Relaxed structures from a DFT study of Si substituting for W at the coincidence interface of tetragonal WSi2(110) with Ta-terminated WC-type TaN(0001)

They can include metastable forms and reference structures, such as a clean host or a free molecule. Learned potentials proposed many of the starting structures, and made any amorphous part.

A periodic cell (N27Si49Ta36W23), relaxed in r2SCAN with the first 30 atoms held:
135
Lattice="9.0291 0 0 4.4596 7.8509 0 -0.1231 0.2119 24.719" pbc="T T T"
Si 3.441 1.453 0.026
Si 12.507 6.702 0.018
N 5.983 5.327 20.612
N 1.55 2.692 20.703
N 4.555 2.67 20.68
N 7.56 2.696 20.681
N 3.017 5.288 20.718
N 9.033 5.284 20.68
N 4.517 7.924 20.723
N 7.547 7.917 20.694
N 10.522 7.92 20.73
Ta 7.423 4.5 22.035
Ta 6.108 1.781 22.132
Ta 4.52 4.399 22.071
Ta 9.045 6.99 22.148
Ta 6.052 7.072 22.096
Ta 3.102 1.817 22.225
Ta 9.1 1.89 22.154
Ta 10.508 4.349 22.18
Ta 12.052 7.009 22.234
Si 5.632 5.585 24.294
Si 10.167 2.918 24.442
Si 5.564 3.06 24.399
Si 10.132 5.704 24.447
Si 7.736 6.951 24.427
W 5.571 0.404 24.542
Si 7.836 1.638 24.463
W 3.317 4.338 24.533
W 1.064 0.369 24.561
W 7.966 4.25 24.55
Si 6.859 3.412 2.024
Si 4.585 4.716 2.048
Si 2.321 0.773 2.125
Si 6.848 0.795 2.064
W 4.602 2.114 2.092
W 9.11 2.087 2.095
Si 2.328 3.416 2.06
Si 9.094 4.71 2.057
W 6.831 6.017 2.078
W 11.328 6.024 2.099
Si 4.579 7.336 2.128
Si 9.067 7.332 2.06
Si 7.989 1.425 4.334
Si 10.214 2.718 4.337
Si 5.709 5.339 4.336
Si 7.933 6.636 4.334
W 1.218 0.1 4.378
W 5.728 0.106 4.356
Si 3.48 1.423 4.357
Si 5.712 2.722 4.362
W 3.45 4.034 4.352
W 7.962 4.031 4.362
Si 10.213 5.343 4.364
Si 12.444 6.639 4.364
Si 2.326 0.724 6.641
Si 6.839 0.721 6.589
W 4.586 2.033 6.637
W 9.1 2.036 6.642
Si 6.845 3.348 6.637
Si 2.331 3.353 6.582
Si 4.552 4.645 6.628
Si 9.07 4.644 6.636
W 6.812 5.962 6.634
W 11.325 5.964 6.64
Si 4.555 7.276 6.642
Si 9.075 7.278 6.623
Si 7.933 1.332 8.834
Si 10.273 2.693 8.838
Si 7.905 6.568 8.844
Si 3.455 1.355 8.922
Si 5.704 2.657 8.934
W 3.43 3.965 8.867
Si 5.705 5.288 8.852
Si 10.203 5.273 8.922
Si 12.446 6.585 8.937
W 10.198 7.903 8.886
W 7.968 3.931 8.953
W 5.644 7.926 8.955
Si 9.138 1.978 10.782
Si 4.573 4.601 10.929
Si 9.012 7.186 10.918
W 6.788 5.894 11.105
W 4.558 1.985 11.17
W 11.332 5.864 11.174
Si 2.416 0.541 11.359
Si 6.706 0.564 11.395
Si 2.369 3.291 11.41
Si 6.732 3.375 11.386
Si 9.014 4.731 11.358
Si 4.583 7.082 11.39
Ta 9.081 7.152 13.45
Ta 9.101 1.885 13.456
Ta 4.536 4.516 13.459
Ta 3.028 1.865 13.577
Ta 6.108 1.897 13.575
Ta 7.61 4.498 13.585
Ta 10.517 4.507 13.571
Ta 6.062 7.175 13.585
Ta 12.054 7.18 13.58
N 3.093 0.14 15.013
N 6.084 0.138 15.005
N 0.065 0.157 14.999
N 1.531 2.745 14.996
N 7.594 2.743 14.996
N 4.564 2.754 14.973
N 3.038 5.372 14.974
N 6.049 5.373 14.974
N 9.072 5.381 15.014
Ta 3.062 1.868 16.417
Ta 6.071 1.869 16.411
Ta 9.082 1.867 16.409
Ta 4.546 4.486 16.379
Ta 7.557 4.487 16.403
Ta 10.569 4.482 16.415
Ta 6.037 7.1 16.41
Ta 9.047 7.103 16.402
Ta 12.055 7.099 16.42
N 4.554 2.722 17.838
N 7.57 2.718 17.837
N 3.032 5.343 17.844
N 6.034 5.339 17.823
N 9.056 5.345 17.84
N 4.514 7.958 17.849
N 7.537 7.958 17.846
N 10.539 7.951 17.85
N 1.549 2.719 17.852
Ta 4.53 4.453 19.245
Ta 7.541 4.452 19.244
Ta 3.059 1.829 19.29
Ta 6.068 1.832 19.273
Ta 9.072 1.83 19.286
Ta 10.556 4.451 19.287
Ta 6.02 7.073 19.259
Ta 9.039 7.061 19.278
Ta 12.044 7.068 19.3

A periodic cell (N27Si49Ta36W23), relaxed in r2SCAN with the first 30 atoms held:
135
Lattice="9.0291 0 0 4.4596 7.8509 0 -0.1231 0.2119 24.719" pbc="T T T"
Si 3.441 1.453 0.026
Si 12.507 6.702 0.018
N 5.983 5.327 20.612
N 1.55 2.692 20.703
N 4.555 2.67 20.68
N 7.56 2.696 20.681
N 3.017 5.288 20.718
N 9.033 5.284 20.68
N 4.517 7.924 20.723
N 7.547 7.917 20.694
N 10.522 7.92 20.73
Ta 7.423 4.5 22.035
Ta 6.108 1.781 22.132
Ta 4.52 4.399 22.071
Ta 9.045 6.99 22.148
Ta 6.052 7.072 22.096
Ta 3.102 1.817 22.225
Ta 9.1 1.89 22.154
Ta 10.508 4.349 22.18
Ta 12.052 7.009 22.234
Si 5.632 5.585 24.294
Si 10.167 2.918 24.442
Si 5.564 3.06 24.399
Si 10.132 5.704 24.447
Si 7.736 6.951 24.427
W 5.571 0.404 24.542
Si 7.836 1.638 24.463
W 3.317 4.338 24.533
W 1.064 0.369 24.561
W 7.966 4.25 24.55
Si 6.861 3.453 2.026
Si 4.588 4.757 2.05
Si 2.324 0.817 2.125
Si 6.854 0.835 2.064
W 9.116 2.13 2.092
W 4.606 2.154 2.084
Si 2.332 3.456 2.063
Si 9.097 4.752 2.054
W 6.836 6.058 2.074
W 11.331 6.065 2.097
Si 4.581 7.379 2.128
Si 9.072 7.373 2.066
Si 7.996 1.502 4.341
Si 10.223 2.796 4.344
Si 5.715 5.417 4.337
Si 7.941 6.714 4.331
W 1.227 0.179 4.372
W 5.739 0.182 4.355
Si 3.488 1.502 4.358
Si 5.72 2.799 4.352
W 3.455 4.113 4.351
W 7.969 4.11 4.354
Si 10.222 5.42 4.364
Si 12.452 6.719 4.364
Si 2.337 0.841 6.648
Si 6.861 0.85 6.612
W 4.594 2.149 6.629
W 9.113 2.149 6.621
Si 2.336 3.461 6.614
Si 6.854 3.46 6.63
Si 4.567 4.759 6.612
Si 9.082 4.756 6.624
W 6.821 6.079 6.612
Si 4.572 7.399 6.636
Si 9.083 7.391 6.611
W 11.344 6.076 6.656
Si 5.713 5.443 8.842
W 1.248 0.231 8.92
W 5.751 0.189 8.892
Si 3.499 1.494 8.895
Si 7.99 1.51 8.93
Si 5.703 2.786 8.93
Si 10.226 2.822 8.904
W 3.446 4.11 8.916
W 7.952 4.115 8.867
Si 10.2 5.425 8.911
Si 7.936 6.715 8.852
Si 12.476 6.764 8.921
Si 4.555 5.033 10.982
Si 9.031 7.415 10.966
W 9.074 2.312 11.125
W 6.807 6.082 11.101
W 11.341 6.075 11.142
Si 2.324 3.511 11.207
Si 6.834 3.55 11.197
Si 2.24 0.718 11.338
Si 6.847 0.783 11.279
Si 9.045 4.897 11.263
Si 4.613 2.652 11.396
Si 4.506 7.519 11.443
Ta 3.033 1.925 13.432
Ta 6.067 1.874 13.482
Ta 7.624 4.411 13.535
Ta 10.469 4.422 13.52
Ta 4.528 4.509 13.498
Ta 9.044 7.014 13.475
Ta 11.991 7.045 13.629
Ta 6.048 7.063 13.613
Ta 9.069 1.673 13.651
N 1.536 2.675 14.987
N 4.544 2.688 14.951
N 7.566 2.668 14.993
N 3.014 5.302 14.984
N 6.029 5.3 14.98
N 9.05 5.299 14.991
N 7.522 7.922 14.985
N 10.514 7.914 14.994
N 4.509 7.864 15.074
Ta 3.048 1.808 16.387
Ta 6.052 1.808 16.393
Ta 9.066 1.799 16.438
Ta 4.531 4.421 16.39
Ta 7.541 4.417 16.392
Ta 10.555 4.417 16.403
Ta 6.022 7.035 16.429
Ta 12.033 7.035 16.444
Ta 9.026 7.05 16.396
N 4.542 2.673 17.827
N 7.551 2.677 17.838
N 3.017 5.295 17.848
N 6.027 5.292 17.824
N 9.044 5.301 17.83
N 7.528 7.925 17.839
N 10.523 7.916 17.849
N 1.545 2.677 17.852
N 4.502 7.913 17.869
Ta 4.525 4.427 19.247
Ta 7.535 4.428 19.243
Ta 3.054 1.808 19.284
Ta 6.061 1.809 19.269
Ta 9.066 1.808 19.293
Ta 10.55 4.428 19.285
Ta 9.032 7.04 19.274
Ta 12.037 7.045 19.308
Ta 6.016 7.051 19.264

A periodic cell (N27Si49Ta36W23), relaxed in r2SCAN with the first 30 atoms held:
135
Lattice="9.0291 0 0 4.4596 7.8509 0 -0.1231 0.2119 24.719" pbc="T T T"
Si 3.441 1.453 0.026
Si 12.507 6.702 0.018
N 5.983 5.327 20.612
N 1.55 2.692 20.703
N 4.555 2.67 20.68
N 7.56 2.696 20.681
N 3.017 5.288 20.718
N 9.033 5.284 20.68
N 4.517 7.924 20.723
N 7.547 7.917 20.694
N 10.522 7.92 20.73
Ta 7.423 4.5 22.035
Ta 6.108 1.781 22.132
Ta 4.52 4.399 22.071
Ta 9.045 6.99 22.148
Ta 6.052 7.072 22.096
Ta 3.102 1.817 22.225
Ta 9.1 1.89 22.154
Ta 10.508 4.349 22.18
Ta 12.052 7.009 22.234
Si 5.632 5.585 24.294
Si 10.167 2.918 24.442
Si 5.564 3.06 24.399
Si 10.132 5.704 24.447
Si 7.736 6.951 24.427
W 5.571 0.404 24.542
Si 7.836 1.638 24.463
W 3.317 4.338 24.533
W 1.064 0.369 24.561
W 7.966 4.25 24.55
Si 6.86 3.455 2.029
Si 2.322 0.818 2.128
Si 6.852 0.838 2.066
W 9.114 2.132 2.095
W 4.604 2.155 2.087
Si 2.331 3.458 2.063
Si 4.587 4.758 2.05
Si 9.096 4.754 2.055
W 6.835 6.06 2.077
W 11.33 6.067 2.1
Si 4.579 7.381 2.127
Si 9.071 7.376 2.068
Si 7.993 1.506 4.346
Si 10.219 2.8 4.345
Si 5.714 5.421 4.337
Si 7.94 6.718 4.337
W 1.222 0.182 4.375
W 5.733 0.192 4.361
Si 3.485 1.505 4.361
Si 5.719 2.802 4.361
W 3.457 4.111 4.353
W 7.968 4.114 4.358
Si 10.22 5.424 4.364
Si 12.448 6.722 4.363
Si 2.326 0.842 6.641
Si 6.858 0.843 6.628
W 9.109 2.158 6.629
Si 2.326 3.471 6.607
Si 6.857 3.468 6.635
Si 4.566 4.769 6.609
Si 9.083 4.766 6.635
W 6.823 6.085 6.615
W 11.34 6.084 6.641
Si 4.56 7.399 6.649
Si 9.085 7.395 6.62
W 4.595 2.15 6.658
Si 7.914 6.726 8.845
W 1.188 0.207 8.916
W 5.754 0.185 8.947
Si 3.439 1.506 8.91
Si 7.991 1.532 8.934
Si 5.721 2.816 8.923
Si 10.233 2.832 8.903
W 3.448 4.119 8.884
W 7.968 4.144 8.895
Si 5.706 5.437 8.854
Si 10.241 5.436 8.928
Si 12.458 6.734 8.922
Si 4.512 4.868 10.974
Si 8.823 7.508 10.972
W 4.582 2.108 11.119
W 9.11 2.342 11.118
W 6.733 6.083 11.114
Si 2.471 3.44 11.249
Si 2.248 0.825 11.319
Si 6.917 0.861 11.271
Si 6.711 3.492 11.253
Si 8.883 4.847 11.28
Si 10.777 6.239 11.385
Si 4.58 7.539 11.432
Ta 4.588 4.412 13.45
Ta 10.498 4.445 13.46
Ta 11.984 7.015 13.495
Ta 8.993 7.056 13.494
Ta 9.096 1.669 13.63
Ta 6.052 1.833 13.554
Ta 3.046 1.864 13.574
Ta 7.611 4.403 13.557
Ta 6.054 7.059 13.607
N 3.021 5.277 14.931
N 1.513 2.683 14.997
N 4.553 2.656 14.982
N 7.574 2.661 14.998
N 6.044 5.299 14.98
N 9.045 5.311 14.984
N 7.534 7.928 15.003
N 10.528 7.92 14.976
N 4.508 7.86 15.052
Ta 3.043 1.81 16.417
Ta 6.062 1.802 16.41
Ta 9.066 1.797 16.435
Ta 4.534 4.417 16.378
Ta 7.543 4.42 16.398
Ta 10.554 4.421 16.386
Ta 6.019 7.033 16.425
Ta 9.034 7.042 16.401
Ta 12.036 7.028 16.406
N 4.543 2.677 17.836
N 7.556 2.675 17.843
N 3.017 5.297 17.83
N 6.025 5.291 17.822
N 9.049 5.298 17.828
N 7.527 7.918 17.847
N 10.532 7.908 17.844
N 1.541 2.681 17.854
N 4.498 7.908 17.857
Ta 4.524 4.428 19.244
Ta 7.536 4.427 19.243
Ta 3.054 1.808 19.291
Ta 6.062 1.808 19.273
Ta 9.066 1.807 19.291
Ta 10.551 4.429 19.281
Ta 6.014 7.05 19.263
Ta 9.034 7.039 19.275
Ta 12.038 7.043 19.298

A periodic cell (N27Si49Ta36W23), relaxed in r2SCAN with the first 30 atoms held:
135
Lattice="9.0291 0 0 4.4596 7.8509 0 -0.1231 0.2119 24.719" pbc="T T T"
Si 3.441 1.453 0.026
Si 12.507 6.702 0.018
N 5.983 5.327 20.612
N 1.55 2.692 20.703
N 4.555 2.67 20.68
N 7.56 2.696 20.681
N 3.017 5.288 20.718
N 9.033 5.284 20.68
N 4.517 7.924 20.723
N 7.547 7.917 20.694
N 10.522 7.92 20.73
Ta 7.423 4.5 22.035
Ta 6.108 1.781 22.132
Ta 4.52 4.399 22.071
Ta 9.045 6.99 22.148
Ta 6.052 7.072 22.096
Ta 3.102 1.817 22.225
Ta 9.1 1.89 22.154
Ta 10.508 4.349 22.18
Ta 12.052 7.009 22.234
Si 5.632 5.585 24.294
Si 10.167 2.918 24.442
Si 5.564 3.06 24.399
Si 10.132 5.704 24.447
Si 7.736 6.951 24.427
W 5.571 0.404 24.542
Si 7.836 1.638 24.463
W 3.317 4.338 24.533
W 1.064 0.369 24.561
W 7.966 4.25 24.55
Si 6.869 3.455 2.026
Si 4.597 4.759 2.046
Si 2.332 0.818 2.124
Si 6.861 0.837 2.062
W 9.124 2.132 2.082
W 4.614 2.156 2.076
Si 2.339 3.458 2.062
Si 9.106 4.754 2.05
W 6.843 6.06 2.066
W 11.338 6.066 2.091
Si 4.587 7.38 2.123
Si 9.078 7.374 2.065
W 5.749 0.187 4.344
Si 3.501 1.503 4.349
Si 8.009 1.505 4.339
Si 5.735 2.803 4.348
Si 10.236 2.8 4.338
W 3.473 4.113 4.338
W 7.987 4.108 4.338
Si 5.732 5.422 4.336
Si 7.955 6.717 4.331
W 1.236 0.188 4.355
Si 10.236 5.423 4.36
Si 12.467 6.722 4.354
Si 2.358 0.841 6.621
Si 6.88 0.843 6.604
W 4.619 2.154 6.609
W 9.132 2.154 6.628
Si 2.356 3.468 6.598
Si 6.874 3.473 6.613
Si 4.597 4.771 6.615
Si 9.1 4.769 6.617
W 6.843 6.087 6.588
W 11.366 6.082 6.617
Si 4.587 7.392 6.624
Si 9.103 7.393 6.629
W 1.241 0.224 8.886
W 5.778 0.196 8.874
Si 3.496 1.504 8.872
Si 8.012 1.512 8.924
Si 5.75 2.811 8.88
Si 10.271 2.827 8.91
W 3.487 4.117 8.856
W 8 4.136 8.861
Si 10.256 5.428 8.88
Si 5.781 5.475 8.909
Si 7.918 6.719 8.905
Si 12.511 6.743 8.92
Si 9.081 7.365 10.936
Si 4.505 4.704 10.975
W 4.605 2.086 11.121
W 9.124 2.314 11.113
W 11.383 6.043 11.136
Si 2.391 0.594 11.209
Si 6.841 3.298 11.217
Si 2.405 3.414 11.239
Si 9.044 4.875 11.218
Si 6.88 0.756 11.345
Si 4.535 7.568 11.395
Si 6.494 5.655 11.587
Ta 2.958 1.805 13.514
Ta 4.473 4.423 13.483
Ta 7.583 4.392 13.516
Ta 10.447 4.398 13.508
Ta 9.073 7.066 13.475
Ta 9.015 1.669 13.638
Ta 6.002 1.852 13.588
Ta 11.993 7.031 13.617
Ta 6.03 7.055 13.579
N 1.497 2.667 14.992
N 4.508 2.66 14.976
N 7.548 2.67 15.018
N 2.991 5.285 14.98
N 6.014 5.283 14.975
N 9.037 5.3 14.985
N 7.517 7.931 14.994
N 10.497 7.908 15.001
N 4.49 7.858 15.074
Ta 3.028 1.803 16.407
Ta 6.04 1.806 16.42
Ta 9.049 1.793 16.441
Ta 4.514 4.415 16.39
Ta 7.528 4.42 16.395
Ta 10.539 4.414 16.4
Ta 6.009 7.029 16.422
Ta 9.015 7.04 16.399
Ta 12.024 7.026 16.442
N 4.529 2.674 17.839
N 7.544 2.676 17.846
N 3.008 5.292 17.847
N 6.017 5.292 17.823
N 9.034 5.297 17.831
N 7.515 7.916 17.844
N 1.532 2.676 17.856
N 4.493 7.906 17.866
N 10.516 7.907 17.855
Ta 4.52 4.427 19.248
Ta 7.53 4.427 19.243
Ta 3.048 1.806 19.29
Ta 6.056 1.807 19.277
Ta 9.061 1.807 19.294
Ta 10.545 4.427 19.285
Ta 6.01 7.049 19.263
Ta 9.027 7.037 19.277
Ta 12.032 7.042 19.308

A periodic cell (N27Si49Ta36W23), relaxed in r2SCAN with the first 30 atoms held:
135
Lattice="9.0291 0 0 4.4596 7.8509 0 -0.1231 0.2119 24.719" pbc="T T T"
Si 3.441 1.453 0.026
Si 12.507 6.702 0.018
N 5.983 5.327 20.612
N 1.55 2.692 20.703
N 4.555 2.67 20.68
N 7.56 2.696 20.681
N 3.017 5.288 20.718
N 9.033 5.284 20.68
N 4.517 7.924 20.723
N 7.547 7.917 20.694
N 10.522 7.92 20.73
Ta 7.423 4.5 22.035
Ta 6.108 1.781 22.132
Ta 4.52 4.399 22.071
Ta 9.045 6.99 22.148
Ta 6.052 7.072 22.096
Ta 3.102 1.817 22.225
Ta 9.1 1.89 22.154
Ta 10.508 4.349 22.18
Ta 12.052 7.009 22.234
Si 5.632 5.585 24.294
Si 10.167 2.918 24.442
Si 5.564 3.06 24.399
Si 10.132 5.704 24.447
Si 7.736 6.951 24.427
W 5.571 0.404 24.542
Si 7.836 1.638 24.463
W 3.317 4.338 24.533
W 1.064 0.369 24.561
W 7.966 4.25 24.55
Si 6.873 3.453 2.019
Si 4.602 4.758 2.033
Si 9.11 4.753 2.045
Si 2.334 0.815 2.117
Si 6.864 0.835 2.059
W 9.126 2.13 2.092
W 4.618 2.151 2.084
Si 2.341 3.455 2.05
W 6.85 6.059 2.076
W 11.341 6.069 2.099
Si 4.592 7.378 2.12
Si 9.084 7.374 2.062
Si 3.504 1.499 4.34
Si 8.02 1.503 4.339
Si 5.746 2.803 4.34
Si 10.242 2.796 4.329
W 3.478 4.111 4.325
W 7.994 4.109 4.344
Si 5.738 5.417 4.322
Si 7.962 6.713 4.329
W 1.244 0.18 4.363
W 5.76 0.183 4.377
Si 10.243 5.417 4.354
Si 12.474 6.718 4.351
Si 2.385 3.441 6.537
Si 4.608 4.734 6.548
Si 2.38 0.834 6.631
Si 6.905 0.856 6.621
W 4.636 2.143 6.61
W 9.168 2.164 6.627
Si 6.894 3.45 6.617
Si 9.105 4.763 6.615
W 6.84 6.069 6.598
Si 4.597 7.407 6.618
Si 9.105 7.389 6.623
W 11.384 6.061 6.652
Si 3.235 4.516 8.752
Si 5.731 5.45 8.833
Si 7.916 6.762 8.849
W 1.262 0.236 8.885
W 5.79 0.192 8.887
Si 3.532 1.536 8.914
Si 5.723 2.79 8.91
Si 10.304 2.846 8.919
W 7.975 4.135 8.87
Si 10.109 5.524 8.927
Si 12.496 6.918 8.932
Si 8.028 1.569 8.961
Si 4.584 4.669 10.882
Si 9.058 7.361 10.954
W 4.655 2.082 11.14
W 9.24 2.301 11.114
W 6.792 6.012 11.101
W 11.418 6.018 11.099
Si 2.368 0.713 11.28
Si 2.52 3.421 11.349
Si 6.84 3.407 11.263
Si 9.065 4.859 11.282
Si 6.975 0.794 11.352
Si 4.566 7.414 11.453
Ta 4.503 4.446 13.445
Ta 7.602 4.397 13.544
Ta 10.448 4.408 13.519
Ta 9.03 7.057 13.479
Ta 8.99 1.66 13.631
Ta 2.96 1.835 13.552
Ta 5.997 1.834 13.586
Ta 11.965 7.031 13.62
Ta 6.046 7.052 13.594
N 1.484 2.668 15.007
N 4.512 2.67 14.972
N 7.537 2.67 15.015
N 2.988 5.287 14.972
N 6.02 5.296 14.969
N 9.031 5.303 14.993
N 7.504 7.925 15.005
N 10.486 7.917 15.022
N 4.484 7.86 15.065
Ta 3.022 1.806 16.415
Ta 6.035 1.805 16.424
Ta 9.045 1.795 16.443
Ta 4.513 4.418 16.378
Ta 7.522 4.421 16.397
Ta 10.534 4.415 16.404
Ta 6.003 7.031 16.425
Ta 9.01 7.042 16.407
Ta 12.018 7.028 16.442
N 4.527 2.678 17.839
N 7.541 2.677 17.848
N 3.006 5.293 17.845
N 6.012 5.29 17.822
N 9.031 5.299 17.834
N 7.513 7.918 17.848
N 1.527 2.677 17.859
N 4.489 7.908 17.867
N 10.514 7.909 17.859
Ta 4.518 4.427 19.247
Ta 7.529 4.428 19.245
Ta 3.047 1.807 19.293
Ta 6.054 1.808 19.278
Ta 9.06 1.807 19.296
Ta 10.543 4.428 19.287
Ta 6.008 7.049 19.264
Ta 9.025 7.038 19.28
Ta 12.031 7.043 19.309

A periodic cell (N27Si48Ta36W24), relaxed in r2SCAN with the first 30 atoms held:
135
Lattice="9.0291 0 0 4.4596 7.8509 0 -0.1231 0.2119 24.719" pbc="T T T"
Si 3.441 1.453 0.026
Si 12.507 6.702 0.018
N 5.983 5.327 20.612
N 1.55 2.692 20.703
N 4.555 2.67 20.68
N 7.56 2.696 20.681
N 3.017 5.288 20.718
N 9.033 5.284 20.68
N 4.517 7.924 20.723
N 7.547 7.917 20.694
N 10.522 7.92 20.73
Ta 7.423 4.5 22.035
Ta 6.108 1.781 22.132
Ta 4.52 4.399 22.071
Ta 9.045 6.99 22.148
Ta 6.052 7.072 22.096
Ta 3.102 1.817 22.225
Ta 9.1 1.89 22.154
Ta 10.508 4.349 22.18
Ta 12.052 7.009 22.234
Si 5.632 5.585 24.294
Si 10.167 2.918 24.442
Si 5.564 3.06 24.399
Si 10.132 5.704 24.447
Si 7.736 6.951 24.427
W 5.571 0.404 24.542
Si 7.836 1.638 24.463
W 3.317 4.338 24.533
W 1.064 0.369 24.561
W 7.966 4.25 24.55
Si 6.863 3.447 2.027
Si 4.59 4.751 2.049
Si 2.326 0.811 2.125
Si 6.855 0.831 2.063
W 4.608 2.149 2.081
W 9.117 2.124 2.087
Si 2.332 3.45 2.062
Si 9.099 4.746 2.054
W 6.837 6.053 2.069
W 11.332 6.059 2.093
Si 4.581 7.373 2.126
Si 9.072 7.368 2.065
W 5.74 0.174 4.347
Si 7.998 1.492 4.34
Si 10.225 2.785 4.342
W 3.459 4.099 4.341
W 7.972 4.099 4.344
Si 5.718 5.406 4.334
Si 7.944 6.704 4.331
W 1.228 0.169 4.362
Si 3.489 1.49 4.354
Si 5.723 2.789 4.355
Si 10.224 5.409 4.362
Si 12.455 6.708 4.36
Si 2.338 0.824 6.636
Si 6.866 0.827 6.612
W 4.601 2.133 6.619
W 9.116 2.136 6.622
Si 2.338 3.446 6.606
Si 6.862 3.446 6.627
Si 4.569 4.744 6.607
Si 9.086 4.742 6.625
W 6.827 6.063 6.604
W 11.347 6.062 6.625
Si 4.57 7.381 6.633
Si 9.093 7.377 6.613
Si 5.719 5.422 8.841
Si 7.929 6.701 8.842
W 1.226 0.184 8.897
W 5.76 0.174 8.885
Si 3.474 1.478 8.901
Si 8.003 1.493 8.941
Si 5.724 2.779 8.903
Si 10.237 2.796 8.913
W 3.452 4.09 8.873
W 7.965 4.107 8.879
Si 10.227 5.404 8.905
Si 12.473 6.724 8.919
Si 4.593 4.795 10.95
Si 9.039 7.354 10.941
W 4.596 2.087 11.141
W 9.125 2.27 11.135
W 6.8 6.036 11.121
Si 2.428 3.434 11.241
Si 6.787 3.446 11.224
Si 9.05 4.841 11.245
W 11.361 6.034 11.153
Si 2.329 0.733 11.26
Si 6.902 0.77 11.291
Si 4.56 7.43 11.394
Ta 3.003 1.854 13.538
Ta 7.626 4.421 13.532
Ta 10.46 4.43 13.506
Ta 4.505 4.459 13.453
Ta 9.06 7.091 13.461
Ta 9.064 1.671 13.65
Ta 6.05 1.873 13.556
Ta 12.005 7.049 13.616
Ta 6.056 7.062 13.59
N 1.514 2.686 15.005
N 4.541 2.679 14.957
N 7.565 2.684 15.005
N 3.006 5.304 14.969
N 6.038 5.306 14.963
N 9.053 5.311 14.983
N 7.529 7.944 14.992
N 10.518 7.934 15.006
N 4.505 7.863 15.074
Ta 3.042 1.817 16.41
Ta 6.057 1.817 16.412
Ta 9.063 1.805 16.443
Ta 4.531 4.428 16.379
Ta 7.54 4.431 16.391
Ta 10.552 4.427 16.401
Ta 6.022 7.04 16.423
Ta 12.035 7.039 16.441
Ta 9.03 7.054 16.396
N 4.541 2.684 17.834
N 7.553 2.684 17.843
N 3.018 5.3 17.843
N 6.025 5.298 17.819
N 9.044 5.307 17.829
N 7.527 7.924 17.843
N 1.541 2.685 17.857
N 4.502 7.915 17.867
N 10.525 7.916 17.852
Ta 4.524 4.431 19.245
Ta 7.535 4.432 19.243
Ta 3.054 1.81 19.29
Ta 6.061 1.812 19.274
Ta 9.066 1.811 19.295
Ta 10.55 4.431 19.285
Ta 9.032 7.042 19.276
Ta 12.037 7.046 19.308
Ta 6.015 7.053 19.263

A slab (N27Si49Ta36W23), relaxed in r2SCAN with the first 30 atoms held:
135
Lattice="9.0291 0 0 4.4596 7.8509 0 0 0 35.37" pbc="T T F"
N 3.087 0.066 13.647
N 4.555 2.67 13.633
N 7.56 2.696 13.634
N 5.983 5.327 13.565
N 9.033 5.284 13.633
N 0.057 0.073 13.676
N 6.062 0.069 13.683
N 1.55 2.692 13.656
N 3.017 5.288 13.671
Ta 4.52 4.399 15.024
Ta 7.423 4.5 14.988
Ta 6.052 7.072 15.049
Ta 6.108 1.781 15.085
Ta 9.1 1.89 15.107
Ta 10.508 4.349 15.133
Ta 9.045 6.99 15.101
Ta 3.102 1.817 15.178
Ta 12.052 7.009 15.187
Si 5.632 5.585 17.247
Si 7.836 1.638 17.416
Si 10.167 2.918 17.395
Si 5.564 3.06 17.352
Si 10.132 5.704 17.4
Si 7.736 6.951 17.38
W 1.064 0.369 17.514
W 5.571 0.404 17.495
W 7.966 4.25 17.503
W 3.317 4.338 17.486
Si 3.318 1.665 17.698
Si 12.384 6.914 17.69
Si 9.034 3.537 4.647
Ta 9.07 1.744 6.484
Ta 3.087 1.793 6.519
Ta 6.025 1.796 6.516
Ta 4.53 4.451 6.513
Ta 7.485 4.469 6.473
Ta 10.607 4.463 6.478
Ta 6.004 7.041 6.515
Ta 12.053 7.04 6.52
Ta 9.032 7.094 6.519
N 1.544 2.682 7.949
N 7.549 2.68 7.944
N 9.043 5.313 7.944
N 0.048 0.046 7.977
N 3.066 0.074 7.975
N 6.063 0.073 7.978
N 4.545 2.677 7.974
N 3.037 5.315 7.973
N 6.011 5.316 7.967
Ta 7.544 4.429 9.339
Ta 3.045 1.814 9.37
Ta 6.057 1.813 9.366
Ta 9.066 1.814 9.353
Ta 4.53 4.427 9.361
Ta 10.55 4.429 9.352
Ta 9.03 7.046 9.368
Ta 12.034 7.049 9.377
Ta 6.021 7.05 9.364
N 0.042 0.071 10.804
N 3.062 0.074 10.804
N 6.072 0.066 10.81
N 1.536 2.684 10.804
N 4.541 2.679 10.8
N 7.56 2.683 10.788
N 6.03 5.304 10.778
N 9.045 5.299 10.789
N 12.043 5.307 10.802
Ta 3.053 1.81 12.247
Ta 6.063 1.812 12.229
Ta 9.066 1.811 12.238
Ta 4.524 4.433 12.207
Ta 7.535 4.431 12.195
Ta 10.55 4.431 12.239
Ta 9.032 7.041 12.234
Ta 6.014 7.054 12.215
Ta 12.038 7.049 12.258
Si 6.732 1.041 19.736
W 4.485 2.36 19.749
Si 2.208 3.66 19.735
Si 6.738 3.658 19.701
Si 4.466 4.963 19.726
Si 8.976 4.957 19.727
W 6.712 6.264 19.73
Si 8.948 7.578 19.741
Si 2.203 1.022 19.799
W 8.994 2.334 19.754
W 11.207 6.27 19.761
Si 4.457 7.582 19.799
W 1.109 0.37 22.024
W 5.616 0.384 22.016
Si 3.364 1.7 22.023
Si 7.874 1.7 22.017
Si 5.6 2.998 22.025
Si 10.101 2.995 22.019
W 3.335 4.309 22.013
W 7.844 4.314 22.005
Si 5.594 5.615 22.017
Si 10.099 5.617 22.032
Si 7.821 6.913 22.012
Si 12.331 6.918 22.028
Si 2.221 1.04 24.291
Si 6.748 1.039 24.314
W 4.477 2.345 24.278
W 8.991 2.343 24.258
Si 2.205 3.65 24.314
Si 6.735 3.65 24.285
Si 4.447 4.955 24.287
Si 8.969 4.95 24.287
W 6.706 6.269 24.298
W 11.219 6.268 24.281
Si 4.44 7.587 24.293
Si 8.964 7.584 24.288
W 1.098 0.392 26.533
W 5.64 0.393 26.548
W 3.313 4.294 26.548
W 7.854 4.296 26.533
Si 3.363 1.694 26.563
Si 7.912 1.716 26.646
Si 5.592 2.995 26.561
Si 10.07 2.972 26.646
Si 5.585 5.617 26.582
Si 10.103 5.621 26.562
Si 7.827 6.922 26.582
Si 12.336 6.917 26.564
W 4.478 2.344 28.702
W 6.705 6.271 28.704
W 11.219 6.268 28.702
Si 2.229 0.989 28.794
Si 6.71 1.015 28.848
Si 2.244 3.67 28.848
Si 6.724 3.702 28.794
Si 8.929 4.985 28.794
Si 4.48 7.554 28.794
Si 4.412 4.934 28.886
Si 9 7.605 28.886
